Relaxed point defects in Sc4Zr4C7 (I4/mmm)

Each is one defect in a periodic cell, named by the atoms that it adds and removes. Nearby atoms may have rearranged, and its site needn't be the most stable one. Unless it was free, the lattice is the bulk crystal's, which may come from another functional.

One interstitial He atom (C28HeSc16Zr16, net moment 2.9 μB), relaxed in r2SCAN with the lattice free:
61
Lattice="-6.6443 -6.6442 0.0001 6.6443 -6.6442 -0.0001 -0.0001 6.6442 9.4291" pbc="T T T"
Sc 1.684 -11.579 0.031
C -0.026 -9.966 0.018
Sc -1.735 -8.353 0.006
Sc 1.684 -8.353 0.031
Sc 4.909 -8.354 0.031
C -3.348 -6.644 0.018
C 3.296 -6.644 0.018
Sc -1.735 -4.935 0.031
Sc 1.684 -4.935 0.006
Sc 4.909 -4.935 0.006
C -3.348 -3.322 0.037
C -0.026 -3.322 0.018
C 3.296 -3.322 0
Sc 1.684 -1.709 0.006
Zr 3.297 -3.322 2.159
Zr -3.348 -3.322 2.253
Zr -0.033 -9.966 2.38
C -1.691 -8.31 2.38
C 1.635 -8.304 2.378
Zr -3.348 -6.652 2.38
Zr 3.297 -6.637 2.38
C -5.01 -4.984 2.378
C -1.686 -4.984 2.378
C 1.64 -4.978 2.38
C 4.953 -4.979 2.38
Zr -0.018 -3.322 2.38
C -1.686 -1.66 2.378
C 1.64 -1.666 2.38
Zr -0.026 -6.644 2.501
Zr -0.026 0 2.501
Sc 1.586 -8.256 4.733
Sc -1.589 -8.208 4.733
C -0.025 -6.644 4.733
C 3.297 -6.627 4.733
Sc 1.538 -5.08 4.733
Sc -1.638 -5.032 4.733
C -0.009 -3.322 4.733
He 3.298 -3.322 4.736
C 6.601 -3.322 4.733
Sc -1.638 -1.612 4.733
Sc 1.538 -1.564 4.733
C -0.025 0 4.733
C 3.297 -0.017 4.733
Sc -1.589 1.563 4.733
Sc 1.586 1.612 4.733
Zr -0.026 -6.644 6.964
Zr -0.026 0 6.964
C -1.686 -4.984 7.087
C 1.64 -4.978 7.085
Zr -0.019 -3.322 7.086
C -5.01 -1.66 7.087
C -1.686 -1.66 7.087
C 1.64 -1.666 7.085
C 4.953 -1.666 7.085
Zr -3.348 0.007 7.086
Zr 3.296 -0.007 7.086
C -1.691 1.666 7.085
C 1.635 1.66 7.087
Zr -0.033 3.322 7.086
Zr -3.348 -3.322 7.213
Zr 3.296 -3.322 7.306
